Relaxed structures: Pm-3m PrMg(110) on Ia-3 Dy2O3(110)

4 cells of PrMg(110) on 1 of Dy2O3(110), with [1-1-2] along [1-1-1]; the film is strained by −4.4% and −4.4% in the plane and +2.8% along its normal. The learned potential PET-MAD placed the film on the substrate, for up to three pairs of terminations. DFT then relaxed up to 6 Å on each side of the interface, with the rest of the substrate held and the rest of the film rigid, and the same atoms of each slab alone.

The strained slab of Pm-3m PrMg(110) alone (20 Mg and 20 Pr atoms), relaxed in r2SCAN+rVV10:
40
Lattice="9.1537 0 0 -3.0512 8.6302 0 0 0 25.6" pbc="T T F"
Pr 1.439 2.031 6.9
Pr 7.541 4.189 6.9
Pr 4.49 6.346 6.9
Pr 1.439 8.504 6.9
Mg 7.541 0.953 7.403
Mg 4.49 3.11 7.403
Mg 1.439 5.268 7.403
Mg -1.612 7.425 7.403
Mg 2.959 0.945 9.702
Mg -0.092 3.102 9.702
Mg 6.01 5.26 9.702
Mg 2.959 7.417 9.702
Pr 6.01 2.023 10.126
Pr 2.959 4.181 10.126
Pr -0.093 6.338 10.126
Pr 6.01 8.496 10.126
Mg 7.532 0.94 12.793
Pr 1.429 2.018 12.793
Mg 4.481 3.097 12.793
Pr 7.532 4.176 12.793
Mg 1.429 5.255 12.793
Pr 4.481 6.333 12.793
Mg -1.622 7.412 12.793
Pr 1.429 8.491 12.793
Pr 6.013 2.026 15.562
Pr 2.962 4.183 15.562
Pr -0.089 6.341 15.562
Pr 6.013 8.498 15.562
Mg 2.962 0.945 15.882
Mg -0.089 3.103 15.882
Mg 6.013 5.26 15.882
Mg 2.962 7.418 15.882
Mg 7.548 0.964 18.264
Mg 4.497 3.122 18.264
Mg 1.446 5.279 18.264
Mg -1.606 7.437 18.264
Pr 1.444 2.041 18.689
Pr 7.547 4.199 18.689
Pr 4.496 6.356 18.689
Pr 1.445 8.514 18.689

The interface (40 Dy, 20 Mg, 60 O and 20 Pr atoms), relaxed in r2SCAN+rVV10:
140
Lattice="9.1537 0 0 -3.0512 8.6302 0 0 0 44.8" pbc="T T F"
O 5.145 0.819 6.671
Dy 1.732 5.115 6.714
O 5.414 7.994 6.682
O 3.921 5.131 6.753
Dy 4.372 2.923 6.916
O -0.434 5.513 6.879
Dy -1.75 7.255 6.932
O 2.042 3.065 7.003
Dy 7.298 1.181 7.093
O 6.482 3.267 7.067
Dy 4.388 6.594 8.296
O -0.758 8.537 8.301
O 2.034 6.392 8.427
O -0.49 2.267 8.585
Dy -1.495 4.277 8.551
Dy 1.499 8.612 8.617
O 6.594 6.322 8.704
Dy 1.683 2.012 8.903
O 4.015 2.174 8.943
O 6.784 0.093 8.952
O 4.064 5.603 10.343
Dy -1.329 7.393 10.318
O 6.587 3.245 10.366
O -0.474 5.253 10.449
Dy 7.806 1.363 10.529
Dy 1.725 5.671 10.545
O 2.048 3.466 10.614
O 0.847 0.788 10.705
O 0.833 7.826 10.688
Dy 4.392 3.39 10.767
O 3.904 8.624 12.08
Dy 7.432 4.454 12.159
O -2.324 6.708 12.168
O 3.779 1.839 12.311
Dy 1.526 2.158 12.4
Dy 4.577 6.473 12.4
O -0.727 2.476 12.488
O 2.324 6.237 12.631
Dy 1.722 8.491 12.64
O 5.25 4.321 12.719
Dy 7.825 0.94 14.027
O 2.199 3.51 14.103
O -0.852 5.114 14.113
O 0.997 0.856 14.191
Dy 4.38 2.958 14.268
Dy -1.722 7.273 14.268
O 0.475 7.698 14.345
O 5.628 1.086 14.433
O 5.106 7.374 14.423
Dy 1.329 5.533 14.509
O 5.375 4.233 15.817
O 8.157 2.112 15.905
Dy 1.329 2.297 15.896
O 2.577 6.612 16.048
Dy 4.577 0 16.137
Dy -1.526 4.315 16.137
O 3.526 2.018 16.225
Dy 4.774 6.334 16.377
O -2.054 6.518 16.368
O 0.727 4.397 16.456
Dy 4.774 3.097 17.764
O 0.475 7.545 17.84
O 5.628 0.932 17.928
O 0.997 1.256 17.85
Dy 7.825 1.357 18.005
Dy 1.722 5.672 18.005
O 5.106 7.774 18.082
O 6.955 3.516 18.16
O 3.904 5.12 18.17
Dy -1.722 7.691 18.246
Dy 4.372 0.143 19.629
O 3.78 2.4 19.64
O 0.86 4.326 19.566
Dy 1.529 2.168 19.845
O 6.837 6.16 19.795
Dy 4.578 6.467 19.872
O 2.324 6.801 19.979
O 8.435 1.923 20.091
Dy -1.315 4.178 20.085
O 2.195 0.016 20.216
Dy 1.732 5.278 21.546
O 5.197 0.804 21.599
O 5.253 7.792 21.592
Dy 4.377 2.982 21.746
O 4.031 5.186 21.666
O 6.593 3.375 21.796
Dy -1.724 7.267 21.775
O 2.041 3.068 21.867
O -0.474 5.38 21.906
Dy 7.405 1.181 21.957
Dy 4.4 6.603 23.388
O -0.802 8.519 23.432
O -0.553 2.196 23.532
Dy -1.504 4.28 23.507
O 2.052 6.39 23.51
O 6.593 6.239 23.629
Dy 1.501 8.62 23.598
Dy 1.661 1.99 23.707
O 6.783 0.043 23.797
O 3.979 2.218 23.796
Pr -1.601 7.416 25.524
Pr 7.64 1.102 25.655
Pr 1.603 5.505 25.738
Pr 4.475 3.093 25.91
Mg 1.472 2.179 26.946
Mg -1.489 4.28 26.869
Mg 4.572 6.403 26.865
Mg 1.436 8.591 26.951
Mg 6.086 8.584 28.83
Mg 6.065 2.095 28.907
Mg 2.987 4.288 28.934
Mg -0.017 6.439 28.865
Pr 2.998 1.045 29.602
Pr -0.068 3.19 29.617
Pr 6.088 5.352 29.565
Pr 3.045 7.508 29.564
Pr 7.582 1.025 32.257
Mg 1.479 2.103 32.257
Pr 4.531 3.182 32.257
Mg 7.582 4.261 32.257
Pr 1.479 5.34 32.257
Mg 4.53 6.418 32.257
Pr -1.572 7.497 32.257
Mg 1.479 8.576 32.257
Pr 3.012 1.032 35.026
Pr -0.039 3.189 35.026
Pr 6.063 5.347 35.026
Pr 3.012 7.505 35.026
Mg 6.063 2.109 35.347
Mg 3.012 4.266 35.347
Mg -0.039 6.424 35.347
Mg 6.063 8.582 35.347
Mg 1.496 2.128 37.728
Mg 7.598 4.286 37.728
Mg 4.547 6.443 37.728
Mg 1.496 8.601 37.728
Pr 7.597 1.047 38.153
Pr 4.546 3.205 38.153
Pr 1.495 5.362 38.153
Pr -1.557 7.52 38.153
